Relaxed point defects in FeAlSi (I4mm)

Each is one defect in a periodic cell, named by the atoms that it adds and removes. Nearby atoms may have rearranged, and its site needn't be the most stable one. Unless it was free, the lattice is the bulk crystal's, which may come from another functional.

One Fe vacancy (Al20Fe19Si20, net moment 1.4 μB), relaxed in r2SCAN:
59
Lattice="-3.0506 -9.1518 0 9.1518 -3.0506 0 -3.0506 6.1012 7.7845" pbc="T T T"
Si 4.608 -10.701 1.094
Si -1.549 -7.659 1.094
Si 1.507 -7.636 1.104
Si 4.586 -7.645 1.104
Si -1.525 -4.576 1.098
Si 1.515 -4.558 1.104
Si 4.594 -4.566 1.104
Si 7.65 -4.544 1.094
Si 1.493 -1.502 1.094
Si 4.576 -1.525 1.098
Al 3.06 -9.172 2.533
Al -3.04 -6.118 2.543
Al -0.02 -6.111 2.533
Al 3.051 -6.101 2.492
Al 6.122 -6.092 2.533
Al -0.011 -3.034 2.543
Al 3.041 -3.03 2.533
Al 6.118 -3.04 2.543
Al 3.034 -0.011 2.543
Al 0 0 2.587
Fe 1.519 -7.635 3.857
Fe 4.584 -7.632 3.857
Fe -1.525 -4.576 3.894
Fe 1.517 -4.57 3.857
Fe 4.582 -4.568 3.857
Fe -1.53 -1.533 3.914
Fe 1.533 -1.53 3.914
Fe 4.576 -1.525 3.894
Fe -1.533 1.53 3.914
Fe 1.53 1.533 3.914
Si 3.051 -6.101 4.906
Si 0.01 -6.095 4.997
Si -3.061 -3.056 4.997
Si 0.018 -3.068 5.013
Si 3.056 -3.061 4.997
Si -3.068 -0.018 5.013
Si 0 0 5.032
Si 3.068 0.018 5.013
Si 6.095 0.01 4.997
Si -0.018 3.068 5.013
Al -1.525 -4.576 6.434
Al 1.58 -4.627 6.443
Al -4.627 -1.58 6.443
Al -1.53 -1.537 6.44
Al 1.537 -1.53 6.44
Al 4.576 -1.525 6.434
Al -1.537 1.53 6.44
Al 1.53 1.537 6.44
Al 4.627 1.58 6.443
Al -1.58 4.627 6.443
Fe -3.078 -3.057 7.773
Fe -0.003 -3.059 7.773
Fe 3.057 -3.078 7.773
Fe -3.059 0.003 7.773
Fe 0 0 7.77
Fe 3.059 -0.003 7.773
Fe -3.057 3.078 7.773
Fe 0.003 3.059 7.773
Fe 3.078 3.057 7.773

One Al vacancy (Al19Fe20Si20, net moment 0.3 μB), relaxed in r2SCAN:
59
Lattice="-3.0506 -9.1518 0 9.1518 -3.0506 0 -3.0506 6.1012 7.7845" pbc="T T T"
Fe 0.004 -9.127 0
Fe 3.046 -9.149 0.008
Fe 6.077 -9.149 0
Fe 0.003 -6.097 0.008
Fe 6.098 -6.106 0.008
Fe 0.025 -3.054 0
Fe 3.055 -3.054 0.008
Fe 6.098 -3.076 0
Fe 3.051 -6.101 0.121
Fe 0 0 0.055
Si 1.527 -7.617 1.091
Si 4.567 -7.625 1.091
Si -1.525 -4.576 1.085
Si 1.535 -4.578 1.091
Si 4.574 -4.585 1.091
Si 4.576 -1.526 1.085
Si 4.592 -10.706 1.168
Si -1.554 -7.642 1.168
Si 7.655 -4.561 1.168
Si 1.51 -1.497 1.168
Al -3.059 -6.062 2.539
Al 0.009 -3.09 2.539
Al 6.062 -3.059 2.539
Al 3.09 0.008 2.539
Al 3.042 -9.144 2.554
Al 0.008 -6.093 2.554
Al 3.051 -6.101 2.571
Al 6.093 -6.11 2.554
Al 3.06 -3.059 2.554
Si 0 0 2.858
Fe -1.555 -1.558 3.793
Fe 1.558 -1.556 3.793
Fe -1.558 1.555 3.793
Fe 1.556 1.558 3.793
Fe 1.532 -7.628 3.918
Fe 4.578 -7.62 3.918
Fe -1.525 -4.576 3.907
Fe 1.524 -4.583 3.918
Fe 4.57 -4.574 3.918
Fe 4.576 -1.526 3.907
Si -0.019 -6.14 5.028
Si 3.051 -6.101 5.031
Si -3.032 -3.012 5.028
Si 0 -3.009 4.977
Si 3.012 -3.032 5.028
Si -3.009 0 4.977
Si 3.009 -0.001 4.977
Si 6.14 -0.019 5.028
Si 0.001 3.009 4.977
Al -1.525 -4.576 6.424
Al 4.576 -1.526 6.424
Al -1.39 -1.39 6.374
Al 1.39 -1.391 6.374
Al -1.389 1.39 6.374
Al 1.391 1.389 6.374
Al 1.497 -4.574 6.463
Al -4.574 -1.497 6.463
Al 4.574 1.496 6.463
Al -1.496 4.574 6.463

One Si vacancy (Al20Fe20Si19, net moment 0.5 μB), relaxed in r2SCAN:
59
Lattice="-3.0506 -9.1518 0 9.1518 -3.0506 0 -3.0506 6.1012 7.7845" pbc="T T T"
Fe 3.047 -9.148 0.012
Fe 0.003 -6.098 0.012
Fe 6.098 -6.105 0.012
Fe 3.054 -3.054 0.012
Fe 0 0 0.014
Fe 3.051 -6.101 0.122
Si 1.523 -7.619 1.096
Si 4.569 -7.628 1.096
Si -1.525 -4.576 1.094
Si 1.533 -4.574 1.096
Si 4.578 -4.583 1.096
Si 4.576 -1.525 1.094
Si 4.591 -10.701 1.152
Si -1.55 -7.641 1.152
Si 7.651 -4.561 1.152
Si 1.51 -1.501 1.152
Al -3.058 -6.085 2.546
Al 0.007 -3.067 2.546
Al 6.085 -3.058 2.546
Al 3.067 0.007 2.546
Al 3.033 -9.137 2.556
Al 0.014 -6.084 2.556
Al 3.051 -6.101 2.575
Al 6.087 -6.118 2.556
Al 3.068 -3.065 2.556
Al 0 0 2.821
Fe -1.601 -1.602 3.829
Fe 1.602 -1.601 3.829
Fe -1.602 1.601 3.829
Fe 1.601 1.602 3.829
Fe 1.529 -7.625 3.918
Fe 4.574 -7.622 3.918
Fe -1.525 -4.576 3.905
Fe 1.527 -4.58 3.918
Fe 4.572 -4.577 3.918
Fe 4.576 -1.525 3.905
Si -0.011 -6.124 5.031
Si 3.051 -6.101 5.039
Si -3.039 -3.028 5.031
Si -0.002 -3.003 4.976
Si 3.028 -3.039 5.031
Si -3.003 0.002 4.976
Si 3.003 -0.002 4.976
Si 6.124 -0.011 5.031
Si 0.002 3.003 4.976
Al -1.525 -4.576 6.427
Al 4.576 -1.525 6.427
Al -1.395 -1.394 6.376
Al 1.394 -1.395 6.376
Al -1.394 1.395 6.376
Al 1.395 1.394 6.376
Al 1.496 -4.567 6.456
Al -4.567 -1.496 6.456
Al 4.567 1.496 6.456
Al -1.496 4.567 6.456
Fe -3.041 -3.03 7.778
Fe 3.03 -3.041 7.778
Fe -3.03 3.041 7.778
Fe 3.041 3.03 7.778
